Relaxed structures: In0.25Ga0.75As/Al0.0625Ga0.9375As0.75P0.25 on GaAs(001)

Each layer is strained to the substrate's lattice, and an alloy is one quasirandom cell.

A superlattice of the two layers (Al2As43Ga39In7P5), relaxed in r2SCAN:
96
Lattice="7.9917 0 0 0 7.9917 0 0 0 34.2344" pbc="T T T"
Ga 4.038 0.008 0.729
In 7.957 0.003 0.733
Ga 4.039 3.986 0.746
Ga 7.941 3.992 0.739
As 2.099 0.003 2.145
As 1.991 3.991 2.055
As 5.991 3.983 2.246
As 5.905 0.011 2.312
In 2.008 2.022 3.718
Ga 5.976 2.01 3.729
In 2.01 5.968 3.709
Ga 5.975 5.981 3.683
As 7.9 1.996 5.233
As 4.104 5.981 5.218
As 7.88 5.993 5.193
As 4.082 2.007 5.256
Ga 4.044 4.011 6.626
Ga 7.937 4.012 6.623
Ga 4.045 7.973 6.628
Ga 7.94 7.973 6.625
As 2.006 4.081 7.953
As 1.998 7.902 7.972
As 5.993 0 8.104
As 5.978 3.996 8.086
In 2.021 2.006 9.5
Ga 5.979 2.011 9.497
Ga 2.02 5.979 9.477
Ga 5.983 5.982 9.49
As 7.984 5.914 10.858
As 4.018 5.997 10.942
As 4.11 1.989 11.038
As 7.885 2.084 10.957
Ga 4.046 4.016 12.395
Ga 7.932 4.025 12.39
Ga 4.067 7.967 12.421
In 7.926 7.966 12.427
As 1.991 4.001 13.692
As 2.099 7.989 13.798
As 5.988 4.025 13.911
As 5.9 7.974 14.042
In 2.011 2.031 15.356
Ga 5.971 2.043 15.382
In 2.014 5.964 15.365
Ga 5.97 5.958 15.422
As 4.077 2.035 16.908
As 7.903 2.013 16.87
As 4.07 5.961 16.928
As 7.911 5.981 16.889
Ga 4.036 0.007 18.27
Al 7.956 0.006 18.257
Ga 0.005 3.992 18.309
Ga 3.987 3.993 18.353
As 1.997 0.007 19.619
P 1.989 3.991 19.643
As 6 0.005 19.718
As 6.001 3.993 19.736
Ga 1.999 2.04 21.009
Ga 1.995 5.954 20.995
Ga 5.99 1.997 21.129
Ga 5.993 5.996 21.118
As 0.036 2.003 22.465
As 3.957 2.005 22.483
As 0.037 5.99 22.459
As 3.957 5.987 22.46
Ga 0.061 -0.001 23.858
Ga 0.055 3.997 23.869
Ga 3.938 4.007 23.887
Ga 3.931 7.981 23.876
P 1.987 4.004 25.236
As 6.001 4.006 25.223
P 1.985 7.984 25.231
As 6.004 7.983 25.219
Ga 1.99 1.996 26.526
Ga 5.999 2.003 26.609
Ga 1.951 5.996 26.561
Ga 6.044 5.99 26.644
As 0.029 2.001 27.98
As 3.966 1.995 27.958
P 0.031 5.988 27.972
As 3.97 5.997 27.954
Ga 0.062 4.043 29.35
Ga 3.933 4 29.347
Al 0.023 7.943 29.324
Ga 3.975 7.988 29.361
P 2.013 4.006 30.732
As 5.979 4.006 30.674
As 6.003 7.981 30.716
As 1.99 7.981 30.778
Ga 5.987 2.019 32.082
Ga 2.01 2.062 32.111
Ga 2.024 5.928 32.133
Ga 5.975 5.972 32.105
As 4.022 2.009 33.535
As 7.974 2.096 33.465
As 7.974 5.895 33.475
As 4.024 5.982 33.565
